Relaxed structures: P63/mmc WB2(0001) on Pa-3 RuTe2(111)

9 cells of WB2(0001) on 1 of RuTe2(111), with [2-1-10] along [10-1]; the film is strained by +0.6% and +0.6% in the plane and −0.2% along its normal. The learned potential PET-MAD placed the film on the substrate, for up to three pairs of terminations. DFT then relaxed up to 6 Å on each side of the interface, with the rest of the substrate held and the rest of the film rigid, and the same atoms of each slab alone.

The interface (72 B, 24 Ru, 48 Te and 36 W atoms), relaxed in r2SCAN+rVV10:
180
Lattice="9.0749 0 0 -4.5375 7.8591 0 0 0 50.4" pbc="T T F"
Te 2.748 0.969 7.593
Te 6.856 1.879 7.599
Te 4.003 4.989 7.603
Te 0.001 5.24 8.305
Ru 4.535 2.616 8.814
Ru 0.043 2.588 8.897
Ru -2.313 6.524 8.897
Ru 2.272 6.61 8.896
Te -4.535 7.857 9.331
Te 5.633 0.664 10.206
Te 2.293 2.647 10.199
Te 5.686 4.546 10.2
Te -1.074 3.244 11.115
Te 2.266 5.306 11.109
Te -1.191 7.167 11.114
Te 0 0.002 12.118
Ru 2.269 1.31 12.512
Ru 6.806 1.31 12.512
Ru 0 5.239 12.512
Ru 4.537 5.239 12.512
Te 4.537 2.62 12.954
Te 1.151 3.284 13.894
Te -2.269 5.22 13.894
Te 1.118 7.214 13.894
Te 2.269 0.019 14.834
Te 7.924 1.955 14.834
Te 3.42 5.885 14.834
Te 4.537 2.62 15.774
Ru 0 0 16.216
Ru 4.537 0 16.216
Ru -2.269 3.93 16.216
Ru 2.269 3.93 16.216
Te 0 5.239 16.659
Te 1.118 1.974 17.599
Te -3.386 5.904 17.599
Te 2.269 7.84 17.599
Te 3.42 0.645 18.539
Te 6.806 2.639 18.539
Te 3.386 4.575 18.539
Te 0 5.239 19.479
Ru 0 2.62 19.921
Ru 4.537 2.62 19.921
Ru -2.269 6.549 19.921
Ru 2.269 6.549 19.921
Te 0 0 20.364
Te 5.688 0.665 21.304
Te 2.269 2.6 21.304
Te 5.655 4.594 21.304
Te -1.118 3.265 22.244
Te 2.269 5.259 22.244
Te -1.151 7.195 22.244
Te 0 0 23.183
Ru 2.266 1.306 23.637
Ru 6.812 1.309 23.635
Ru 4.536 5.244 23.636
Ru 0.001 5.24 23.651
Te 4.538 2.619 24.082
Te 1.22 3.343 25.029
Te -2.252 5.132 25.027
Te 1.033 7.246 25.027
Te -1.073 1.935 25.91
Te 3.4 5.963 25.909
Te -2.324 7.819 25.909
Te 4.538 2.616 26.934
Ru 4.366 0.011 27.308
Ru 6.882 3.78 27.305
Ru 2.366 4.072 27.307
Ru -4.533 7.858 27.364
Te -0.002 5.243 28.033
Te 6.619 0.315 28.429
Te 1.489 1.981 28.432
Te 5.497 5.569 28.435
W 3.145 1.601 30.448
W 1.515 4.326 30.391
W -1.551 4.387 30.396
W 0.036 7.015 30.386
W -0.141 1.689 30.484
W 6.103 1.928 30.454
W 4.348 4.306 30.454
W 3.126 6.896 30.487
W -3.014 7.13 30.483
B 6.078 0.003 31.904
B 1.501 2.587 31.9
B 0.001 5.241 31.888
B 6.029 5.26 31.9
B 4.538 2.614 31.979
B -1.512 2.667 31.965
B 2.983 5.209 31.967
B -1.476 7.827 31.962
B 4.533 7.852 31.985
B 3.028 1.728 32.597
B -0.006 1.76 32.603
B 6.054 1.76 32.598
B 1.483 4.335 32.554
B -1.524 4.403 32.552
B 4.519 4.361 32.597
B -3.012 6.977 32.601
B 0.033 6.976 32.55
B 3.008 6.973 32.606
W 6.049 0.003 34.167
W 9.071 0.001 34.212
W -1.514 2.628 34.204
W 1.511 2.612 34.166
W 4.534 2.614 34.207
W -0.006 5.238 34.178
W 3.008 5.231 34.2
W 6.039 5.241 34.169
W -1.504 7.853 34.198
B 1.513 0.87 35.768
B 4.538 0.87 35.768
B 7.563 0.87 35.768
B 0 1.743 35.768
B 3.025 1.743 35.768
B 6.05 1.743 35.768
B 0 3.489 35.768
B 3.025 3.489 35.768
B 6.05 3.489 35.768
B -1.512 4.363 35.768
B 1.513 4.363 35.768
B 4.538 4.363 35.768
B -1.512 6.109 35.768
B 1.513 6.109 35.768
B 4.538 6.109 35.768
B -3.025 6.982 35.768
B 0 6.982 35.768
B 3.025 6.982 35.768
W 1.513 2.616 37.353
W 4.538 2.616 37.353
W 7.563 2.616 37.353
W 0 5.236 37.353
W 3.025 5.236 37.353
W 6.05 5.236 37.353
W -1.512 7.856 37.353
W 1.513 7.856 37.353
W 4.538 7.856 37.353
B 0 1.74 38.912
B 3.025 1.74 38.912
B 6.05 1.74 38.912
B -1.512 4.36 38.912
B 1.513 4.36 38.912
B 4.538 4.36 38.912
B -3.025 6.979 38.912
B 0 6.979 38.912
B 3.025 6.979 38.912
B 1.513 2.615 39.563
B 4.538 2.615 39.563
B 7.563 2.615 39.563
B 0.001 5.235 39.563
B 3.026 5.235 39.563
B 6.051 5.235 39.563
B -1.512 7.855 39.563
B 1.513 7.855 39.563
B 4.538 7.855 39.563
W 0.004 1.744 41.148
W 3.029 1.744 41.148
W 6.054 1.744 41.148
W -1.509 4.364 41.148
W 1.516 4.364 41.148
W 4.541 4.364 41.148
W -3.021 6.983 41.148
W 0.004 6.983 41.148
W 3.029 6.983 41.148
B 1.515 0.868 42.704
B 4.54 0.868 42.704
B 7.565 0.868 42.704
B 1.514 2.614 42.719
B 4.539 2.614 42.719
B 7.564 2.614 42.719
B 0.002 3.488 42.704
B 3.027 3.488 42.704
B 6.052 3.488 42.704
B 0.001 5.234 42.719
B 3.026 5.234 42.719
B 6.051 5.234 42.719
B -1.51 6.107 42.704
B 1.515 6.107 42.704
B 4.54 6.107 42.704
B -1.511 7.854 42.719
B 1.514 7.854 42.719
B 4.539 7.854 42.719

The strained slab of P63/mmc WB2(0001) alone (72 B and 36 W atoms), relaxed in r2SCAN+rVV10:
108
Lattice="9.0749 0 0 -4.5375 7.8591 0 0 0 25.6" pbc="T T F"
W 0.002 1.744 6.659
W 3.027 1.744 6.659
W 6.052 1.744 6.659
W -1.51 4.364 6.659
W 1.515 4.364 6.659
W 4.54 4.364 6.659
W -3.023 6.983 6.659
W 0.002 6.983 6.659
W 3.027 6.984 6.659
B 3.024 -0.001 8.139
B 6.049 -0.001 8.139
B 9.074 -0.001 8.139
B 1.511 2.619 8.139
B 4.536 2.619 8.139
B 7.561 2.619 8.139
B -0.001 5.239 8.139
B 3.024 5.239 8.139
B 6.049 5.239 8.139
B -0.003 1.747 8.778
B 3.022 1.747 8.778
B 6.047 1.747 8.778
B -1.515 4.367 8.778
B 1.51 4.367 8.778
B 4.535 4.367 8.778
B -3.028 6.986 8.778
B -0.003 6.986 8.778
B 3.022 6.986 8.778
W 3.016 0.004 10.393
W 6.041 0.004 10.393
W 9.066 0.004 10.393
W 1.504 2.624 10.393
W 4.529 2.624 10.393
W 7.553 2.624 10.393
W -0.009 5.244 10.393
W 3.016 5.243 10.393
W 6.041 5.243 10.393
B 1.508 0.875 11.969
B 4.533 0.875 11.969
B 7.558 0.875 11.969
B -0.005 1.748 11.969
B 3.02 1.748 11.969
B 6.045 1.748 11.969
B -0.005 3.495 11.969
B 3.02 3.495 11.969
B 6.045 3.495 11.969
B -1.517 4.368 11.969
B 1.508 4.368 11.969
B 4.533 4.368 11.969
B -1.517 6.114 11.969
B 1.508 6.114 11.969
B 4.533 6.114 11.969
B -3.03 6.987 11.969
B -0.005 6.987 11.969
B 3.02 6.987 11.969
W 3.02 0.002 13.554
W 6.045 0.002 13.554
W 9.07 0.002 13.554
W 1.508 2.621 13.554
W 4.533 2.621 13.554
W 7.558 2.621 13.554
W -0.005 5.241 13.554
W 3.02 5.241 13.554
W 6.045 5.241 13.554
B -0.005 1.745 15.113
B 3.02 1.745 15.113
B 6.045 1.745 15.113
B -1.517 4.365 15.113
B 1.508 4.365 15.113
B 4.533 4.365 15.113
B -3.03 6.985 15.113
B -0.005 6.985 15.113
B 3.02 6.985 15.113
B 3.021 0.001 15.764
B 6.046 0.001 15.764
B 9.071 0.001 15.764
B 1.508 2.621 15.764
B 4.533 2.621 15.764
B 7.558 2.621 15.764
B -0.004 5.24 15.764
B 3.021 5.24 15.764
B 6.046 5.24 15.764
W -0.001 1.749 17.349
W 3.024 1.749 17.349
W 6.049 1.749 17.349
W -1.514 4.369 17.349
W 1.511 4.369 17.349
W 4.536 4.369 17.349
W -3.026 6.989 17.349
W -0.001 6.989 17.349
W 3.024 6.989 17.349
B 3.021 0 18.92
B 6.046 0 18.92
B 9.071 0 18.92
B 1.51 0.873 18.905
B 4.535 0.873 18.905
B 7.56 0.873 18.905
B 1.509 2.619 18.92
B 4.534 2.619 18.92
B 7.559 2.619 18.92
B -0.003 3.493 18.905
B 3.022 3.493 18.905
B 6.047 3.493 18.905
B -0.004 5.239 18.92
B 3.021 5.239 18.92
B 6.046 5.239 18.92
B -1.515 6.113 18.905
B 1.51 6.113 18.905
B 4.535 6.113 18.905

The interface (72 B, 24 Ru, 48 Te and 36 W atoms), relaxed in r2SCAN+rVV10:
180
Lattice="9.0749 0 0 -4.5375 7.8591 0 0 0 50.4" pbc="T T F"
Te 5.974 0.537 7.263
Te 3.188 0.649 7.695
Te 3.909 4.908 7.894
Te -0.008 5.193 8.666
Ru 2.209 6.644 9.133
Ru 4.409 2.576 9.155
Ru -2.262 6.506 9.192
Ru 0.085 2.693 9.318
Te 0.005 0.081 9.495
Te 2.282 2.634 10.54
Te 5.649 4.543 10.492
Te 5.65 0.698 10.559
Te 2.275 5.318 11.444
Te -1.184 7.161 11.434
Te -1.097 3.257 11.49
Te 4.536 7.851 12.375
Ru 2.269 1.31 12.842
Ru 6.806 1.31 12.842
Ru 0 5.239 12.842
Ru 4.537 5.239 12.842
Te 4.537 2.62 13.284
Te 1.151 3.284 14.224
Te -2.269 5.22 14.224
Te 1.118 7.214 14.224
Te 2.269 0.019 15.164
Te 7.924 1.955 15.164
Te 3.42 5.885 15.164
Te 4.537 2.62 16.104
Ru 0 0 16.547
Ru 4.537 0 16.547
Ru -2.269 3.93 16.547
Ru 2.269 3.93 16.547
Te 0 5.239 16.989
Te 1.118 1.974 17.929
Te -3.386 5.904 17.929
Te 2.269 7.84 17.929
Te 3.42 0.645 18.869
Te 6.806 2.639 18.869
Te 3.386 4.575 18.869
Te 0 5.239 19.809
Ru 0 2.62 20.252
Ru 4.537 2.62 20.252
Ru -2.269 6.549 20.252
Ru 2.269 6.549 20.252
Te 0 0 20.694
Te 5.688 0.665 21.634
Te 2.269 2.6 21.634
Te 5.655 4.594 21.634
Te -1.118 3.265 22.574
Te 2.269 5.259 22.574
Te -1.151 7.195 22.574
Te 0 0 23.514
Ru 2.266 1.306 23.967
Ru 6.812 1.308 23.966
Ru 0.001 5.239 23.981
Ru 4.536 5.244 23.966
Te 4.538 2.619 24.413
Te 1.22 3.342 25.359
Te -2.252 5.131 25.358
Te 1.033 7.245 25.358
Te -1.072 1.934 26.24
Te 3.4 5.962 26.239
Te -2.324 7.819 26.239
Te 4.538 2.615 27.265
Ru 4.366 0.01 27.638
Ru 6.882 3.779 27.634
Ru 2.366 4.072 27.637
Ru -4.533 7.857 27.693
Te -0.002 5.242 28.363
Te 6.619 0.312 28.759
Te 1.489 1.979 28.762
Te 5.497 5.568 28.765
W 1.515 4.322 30.721
W -1.55 4.383 30.725
W 0.036 7.012 30.715
W 3.146 1.598 30.778
W -0.14 1.685 30.814
W 6.103 1.926 30.784
W 4.349 4.303 30.784
W 3.126 6.893 30.817
W -3.014 7.127 30.813
B 6.078 0 32.234
B 1.501 2.584 32.23
B 0.002 5.237 32.218
B 6.029 5.256 32.23
B 4.539 2.61 32.309
B -1.512 2.663 32.295
B 2.983 5.205 32.297
B -1.476 7.824 32.292
B 4.533 7.849 32.315
B 3.028 1.724 32.927
B -0.006 1.757 32.933
B 6.054 1.756 32.928
B 1.484 4.332 32.884
B -1.524 4.4 32.882
B 4.519 4.358 32.927
B -3.012 6.974 32.931
B 0.033 6.972 32.88
B 3.008 6.97 32.935
W 6.049 0 34.497
W -1.513 2.625 34.533
W 1.511 2.608 34.496
W 4.535 2.61 34.537
W -0.006 5.234 34.508
W 3.009 5.227 34.53
W 6.039 5.237 34.499
W -1.503 7.849 34.528
W 4.534 7.856 34.542
B 1.513 0.866 36.098
B 4.538 0.866 36.098
B 7.563 0.866 36.098
B 0.001 1.739 36.098
B 3.026 1.739 36.098
B 6.051 1.739 36.098
B 0.001 3.486 36.098
B 3.025 3.486 36.098
B 6.051 3.486 36.098
B -1.512 4.359 36.098
B 1.513 4.359 36.098
B 4.538 4.359 36.098
B -1.512 6.106 36.098
B 1.513 6.106 36.098
B 4.538 6.106 36.098
B -3.025 6.979 36.098
B 0.001 6.979 36.098
B 3.026 6.979 36.098
W 1.513 2.613 37.683
W 4.538 2.613 37.683
W 7.563 2.613 37.683
W 0.001 5.232 37.683
W 3.026 5.232 37.683
W 6.051 5.232 37.683
W -1.512 7.852 37.683
W 1.513 7.852 37.683
W 4.538 7.852 37.683
B 0.001 1.737 39.242
B 3.025 1.737 39.242
B 6.051 1.737 39.242
B -1.512 4.356 39.242
B 1.513 4.356 39.242
B 4.538 4.356 39.242
B -3.025 6.976 39.242
B 0.001 6.976 39.242
B 3.025 6.976 39.242
B 1.513 2.612 39.893
B 4.538 2.612 39.893
B 7.563 2.612 39.893
B 0.001 5.232 39.893
B 3.026 5.232 39.893
B 6.051 5.232 39.893
B -1.512 7.851 39.893
B 1.513 7.851 39.893
B 4.538 7.851 39.893
W 0.004 1.74 41.478
W 3.029 1.74 41.478
W 6.054 1.74 41.478
W -1.509 4.36 41.478
W 1.516 4.36 41.478
W 4.541 4.36 41.478
W -3.021 6.98 41.478
W 0.004 6.98 41.478
W 3.029 6.98 41.478
B 1.515 0.865 43.034
B 4.54 0.865 43.034
B 7.565 0.865 43.034
B 1.514 2.611 43.048
B 4.539 2.611 43.048
B 7.564 2.611 43.048
B 0.003 3.484 43.034
B 3.028 3.484 43.034
B 6.053 3.484 43.034
B 0.002 5.231 43.048
B 3.026 5.231 43.048
B 6.052 5.231 43.048
B -1.51 6.104 43.034
B 1.515 6.104 43.034
B 4.54 6.104 43.034
B -1.511 7.85 43.048
B 1.514 7.85 43.048
B 4.539 7.85 43.048
